Relaxed crystal structures

RhGa15Ge4Sb8Te4 (Cm), relaxed in r2SCAN+rVV10:
{"group": "Cm", "cell": {"a": 25.22, "b": 8.482, "c": 8.545, "beta": 108.75}, "sites": [["Rh", "2a", 0, 0, 0], ["Ga", "2a", 0.007, 0, 0.4937], ["Ga", "2a", 0.2557, 0, 0.786], ["Ga", "2a", 0.2565, 0, 0.2349], ["Ga", "2a", 0.5052, 0, 0.9929], ["Ga", "2a", 0.5057, 0, 0.5366], ["Ga", "2a", 0.7536, 0, 0.7434], ["Ga", "2a", 0.7562, 0, 0.2855], ["Ga", "4b", 0.1306, 0.226, 0.8999], ["Ga", "4b", 0.1335, 0.27, 0.394], ["Ga", "4b", 0.3825, 0.2283, 0.6337], ["Ga", "4b", 0.387, 0.2765, 0.1347], ["Ge", "2a", 0.1932, 0, 0.9514], ["Ge", "2a", 0.4441, 0, 0.7041], ["Ge", "2a", 0.6945, 0, 0.4531], ["Ge", "2a", 0.9542, 0, 0.199], ["Sb", "4b", 0.0646, 0.2356, 0.0881], ["Sb", "4b", 0.0703, 0.2497, 0.5847], ["Sb", "4b", 0.3196, 0.2521, 0.8259], ["Sb", "4b", 0.3209, 0.2513, 0.3204], ["Te", "2a", 0.1963, 0, 0.4527], ["Te", "2a", 0.4447, 0, 0.2045], ["Te", "2a", 0.6919, 0, 0.9584], ["Te", "2a", 0.9423, 0, 0.6886]]}

WGa15Ge4Sb8Te4 (Cm), relaxed in r2SCAN+rVV10:
{"group": "Cm", "cell": {"a": 25.548, "b": 8.503, "c": 8.541, "beta": 108.97}, "sites": [["W", "2a", 0, 0, 0], ["Ga", "2a", 0.0079, 0, 0.493], ["Ga", "2a", 0.2548, 0, 0.2434], ["Ga", "2a", 0.2557, 0, 0.7949], ["Ga", "2a", 0.5059, 0, 0.5424], ["Ga", "2a", 0.5067, 0, 0.0024], ["Ga", "2a", 0.7562, 0, 0.7521], ["Ga", "2a", 0.7569, 0, 0.2951], ["Ga", "4b", 0.1327, 0.2292, 0.9027], ["Ga", "4b", 0.1351, 0.2727, 0.4051], ["Ga", "4b", 0.3812, 0.2201, 0.6442], ["Ga", "4b", 0.3853, 0.2741, 0.1481], ["Ge", "2a", 0.1932, 0, 0.9578], ["Ge", "2a", 0.4457, 0, 0.7129], ["Ge", "2a", 0.6963, 0, 0.464], ["Ge", "2a", 0.9494, 0, 0.2031], ["Sb", "4b", 0.0694, 0.2424, 0.095], ["Sb", "4b", 0.0703, 0.2507, 0.589], ["Sb", "4b", 0.3196, 0.248, 0.331], ["Sb", "4b", 0.3199, 0.2498, 0.8373], ["Te", "2a", 0.1958, 0, 0.4618], ["Te", "2a", 0.445, 0, 0.2117], ["Te", "2a", 0.6947, 0, 0.964], ["Te", "2a", 0.938, 0, 0.6812]]}

RhGa15Ge4Sb8Te4 (Cm), relaxed in r2SCANh:
{"group": "Cm", "cell": {"a": 25.119, "b": 8.562, "c": 8.568, "beta": 109.07}, "sites": [["Rh", "2a", 0, 0, 0], ["Ga", "2a", 0.0098, 0, 0.494], ["Ga", "2a", 0.2579, 0, 0.7835], ["Ga", "2a", 0.2586, 0, 0.2336], ["Ga", "2a", 0.5073, 0, 0.9914], ["Ga", "2a", 0.5079, 0, 0.5347], ["Ga", "2a", 0.7558, 0, 0.7404], ["Ga", "2a", 0.758, 0, 0.2829], ["Ga", "4b", 0.1326, 0.2256, 0.8975], ["Ga", "4b", 0.135, 0.2699, 0.3894], ["Ga", "4b", 0.3847, 0.2284, 0.6318], ["Ga", "4b", 0.3889, 0.2761, 0.1333], ["Ge", "2a", 0.1951, 0, 0.9487], ["Ge", "2a", 0.4461, 0, 0.7017], ["Ge", "2a", 0.6959, 0, 0.4499], ["Ge", "2a", 0.9556, 0, 0.2013], ["Sb", "4b", 0.0657, 0.2345, 0.0831], ["Sb", "4b", 0.0724, 0.2501, 0.5818], ["Sb", "4b", 0.3215, 0.2521, 0.8235], ["Sb", "4b", 0.3225, 0.2515, 0.3184], ["Te", "2a", 0.1981, 0, 0.4505], ["Te", "2a", 0.4466, 0, 0.2023], ["Te", "2a", 0.6937, 0, 0.9549], ["Te", "2a", 0.9445, 0, 0.6856]]}

MoGa15Ge4Sb8Te4 (P1), relaxed in r2SCAN+rVV10:
{"group": "P1", "cell": {"a": 8.5, "b": 13.456, "c": 8.543, "alpha": 72.33, "beta": 89.73, "gamma": 108.53}, "sites": [["Mo", "1a", 0.05, 0.1112, 0.2144], ["Ga", "1a", 0.4611, 0.3793, 0.8079], ["Ga", "1a", 0.0627, 0.1247, 0.7187], ["Ga", "1a", 0.9166, 0.3819, 0.8012], ["Ga", "1a", 0.3107, 0.6215, 0.4169], ["Ga", "1a", 0.715, 0.8811, 0.0637], ["Ga", "1a", 0.3108, 0.6186, 0.9706], ["Ga", "1a", 0.1649, 0.8809, 0.0649], ["Ga", "1a", 0.5612, 0.1214, 0.6695], ["Ga", "1a", 0.9584, 0.3747, 0.3064], ["Ga", "1a", 0.5612, 0.1227, 0.2097], ["Ga", "1a", 0.4169, 0.3744, 0.31], ["Ga", "1a", 0.8127, 0.6236, 0.9168], ["Ga", "1a", 0.2185, 0.8703, 0.5716], ["Ga", "1a", 0.8098, 0.6224, 0.4588], ["Ga", "1a", 0.6617, 0.8731, 0.5687], ["Ge", "1a", 0.0048, 0.0098, 0.0082], ["Ge", "1a", 0.2489, 0.4955, 0.2551], ["Ge", "1a", 0.5034, 0.0006, 0.4992], ["Ge", "1a", 0.7497, 0.5031, 0.7462], ["Sb", "1a", 0.8756, 0.2501, 0.6202], ["Sb", "1a", 0.3765, 0.25, 0.623], ["Sb", "1a", 0.1283, 0.7478, 0.884], ["Sb", "1a", 0.6236, 0.7491, 0.8812], ["Sb", "1a", 0.3669, 0.2476, 0.1178], ["Sb", "1a", 0.8789, 0.2515, 0.1095], ["Sb", "1a", 0.625, 0.7503, 0.3741], ["Sb", "1a", 0.1249, 0.7496, 0.3753], ["Te", "1a", -0.0017, -0.0166, 0.5364], ["Te", "1a", 0.2509, 0.5019, 0.7497], ["Te", "1a", 0.4997, -0.0003, 0], ["Te", "1a", 0.7498, 0.4987, 0.2475]]}

RuGa15Ge4Sb8Te4 (Cm), relaxed in r2SCAN+rVV10:
{"group": "Cm", "cell": {"a": 25.306, "b": 8.481, "c": 8.546, "beta": 109.12}, "sites": [["Ru", "2a", 0, 0, 0], ["Ga", "2a", 0.0084, 0, 0.4879], ["Ga", "2a", 0.2571, 0, 0.7792], ["Ga", "2a", 0.2576, 0, 0.2305], ["Ga", "2a", 0.5067, 0, 0.5291], ["Ga", "2a", 0.5067, 0, 0.9867], ["Ga", "2a", 0.7545, 0, 0.7336], ["Ga", "2a", 0.7572, 0, 0.2784], ["Ga", "4b", 0.1326, 0.2265, 0.8902], ["Ga", "4b", 0.1342, 0.269, 0.3841], ["Ga", "4b", 0.384, 0.2281, 0.63], ["Ga", "4b", 0.3869, 0.2751, 0.1295], ["Ge", "2a", 0.195, 0, 0.9448], ["Ge", "2a", 0.4456, 0, 0.6975], ["Ge", "2a", 0.6949, 0, 0.4429], ["Ge", "2a", 0.9527, 0, 0.1953], ["Sb", "4b", 0.0664, 0.234, 0.0755], ["Sb", "4b", 0.0715, 0.2504, 0.5751], ["Sb", "4b", 0.3205, 0.2522, 0.8189], ["Sb", "4b", 0.3219, 0.2513, 0.3163], ["Te", "2a", 0.1973, 0, 0.4459], ["Te", "2a", 0.4457, 0, 0.1965], ["Te", "2a", 0.6938, 0, 0.9497], ["Te", "2a", 0.9452, 0, 0.6875]]}

PtGa15Ge4Sb8Te4 (Cm), relaxed in r2SCAN+rVV10:
{"group": "Cm", "cell": {"a": 25.22, "b": 8.499, "c": 8.536, "beta": 108.44}, "sites": [["Pt", "2a", 0, 0, 0], ["Ga", "2a", 0.0043, 0, 0.4912], ["Ga", "2a", 0.2524, 0, 0.7837], ["Ga", "2a", 0.2534, 0, 0.2328], ["Ga", "2a", 0.5015, 0, 0.9884], ["Ga", "2a", 0.5032, 0, 0.5353], ["Ga", "2a", 0.7519, 0, 0.7451], ["Ga", "2a", 0.7534, 0, 0.2846], ["Ga", "4b", 0.1277, 0.2265, 0.8988], ["Ga", "4b", 0.1312, 0.2722, 0.3952], ["Ga", "4b", 0.3794, 0.2286, 0.6306], ["Ga", "4b", 0.384, 0.2753, 0.1326], ["Ge", "2a", 0.1899, 0, 0.9508], ["Ge", "2a", 0.4408, 0, 0.7008], ["Ge", "2a", 0.6928, 0, 0.4567], ["Ge", "2a", 0.9504, 0, 0.198], ["Sb", "4b", 0.0626, 0.2442, 0.0904], ["Sb", "4b", 0.0674, 0.2495, 0.5849], ["Sb", "4b", 0.317, 0.2509, 0.8251], ["Sb", "4b", 0.3176, 0.2509, 0.3186], ["Te", "2a", 0.1929, 0, 0.4511], ["Te", "2a", 0.442, 0, 0.2037], ["Te", "2a", 0.6893, 0, 0.9581], ["Te", "2a", 0.9387, 0, 0.6877]]}

PdGa15Ge4Sb8Te4 (Cm), relaxed in r2SCAN+rVV10:
{"group": "Cm", "cell": {"a": 25.205, "b": 8.494, "c": 8.538, "beta": 108.34}, "sites": [["Pd", "2a", 0, 0, 0], ["Ga", "2a", 0.0058, 0, 0.4924], ["Ga", "2a", 0.2543, 0, 0.2316], ["Ga", "2a", 0.2536, 0, 0.7835], ["Ga", "2a", 0.5029, 0, 0.9884], ["Ga", "2a", 0.5044, 0, 0.5352], ["Ga", "2a", 0.7531, 0, 0.745], ["Ga", "2a", 0.7546, 0, 0.2838], ["Ga", "4b", 0.1286, 0.2265, 0.8997], ["Ga", "4b", 0.1324, 0.2725, 0.3948], ["Ga", "4b", 0.3806, 0.2291, 0.6291], ["Ga", "4b", 0.3853, 0.2749, 0.1316], ["Ge", "2a", 0.1909, 0, 0.9501], ["Ge", "2a", 0.4419, 0, 0.7007], ["Ge", "2a", 0.6942, 0, 0.4567], ["Ge", "2a", 0.9512, 0, 0.2011], ["Sb", "4b", 0.0636, 0.2437, 0.0914], ["Sb", "4b", 0.0688, 0.2499, 0.5854], ["Sb", "4b", 0.3182, 0.251, 0.8243], ["Sb", "4b", 0.3187, 0.2506, 0.3176], ["Te", "2a", 0.1943, 0, 0.451], ["Te", "2a", 0.4433, 0, 0.2036], ["Te", "2a", 0.6903, 0, 0.9578], ["Te", "2a", 0.9395, 0, 0.6844]]}

AgGa15Ge4Sb8Te4 (Cm), relaxed in r2SCAN+rVV10:
{"group": "Cm", "cell": {"a": 25.639, "b": 8.482, "c": 8.508, "beta": 108.84}, "sites": [["Ag", "2a", 0, 0, 0], ["Ga", "2a", 0.0025, 0, 0.4765], ["Ga", "2a", 0.2498, 0, 0.221], ["Ga", "2a", 0.252, 0, 0.7705], ["Ga", "2a", 0.5025, 0, 0.52], ["Ga", "2a", 0.5016, 0, 0.9749], ["Ga", "2a", 0.7524, 0, 0.2703], ["Ga", "2a", 0.7544, 0, 0.7315], ["Ga", "4b", 0.1294, 0.2309, 0.8803], ["Ga", "4b", 0.1309, 0.275, 0.3808], ["Ga", "4b", 0.3793, 0.2279, 0.6199], ["Ga", "4b", 0.3804, 0.2727, 0.126], ["Ge", "2a", 0.1893, 0, 0.9341], ["Ge", "2a", 0.4409, 0, 0.686], ["Ge", "2a", 0.6934, 0, 0.4449], ["Ge", "2a", 0.9418, 0, 0.1902], ["Sb", "4b", 0.0663, 0.2499, 0.5662], ["Sb", "4b", 0.0671, 0.2521, 0.0715], ["Sb", "4b", 0.3147, 0.2471, 0.3089], ["Sb", "4b", 0.3171, 0.2484, 0.8132], ["Te", "2a", 0.1909, 0, 0.4383], ["Te", "2a", 0.4413, 0, 0.1884], ["Te", "2a", 0.6922, 0, 0.9387], ["Te", "2a", 0.9369, 0, 0.6734]]}
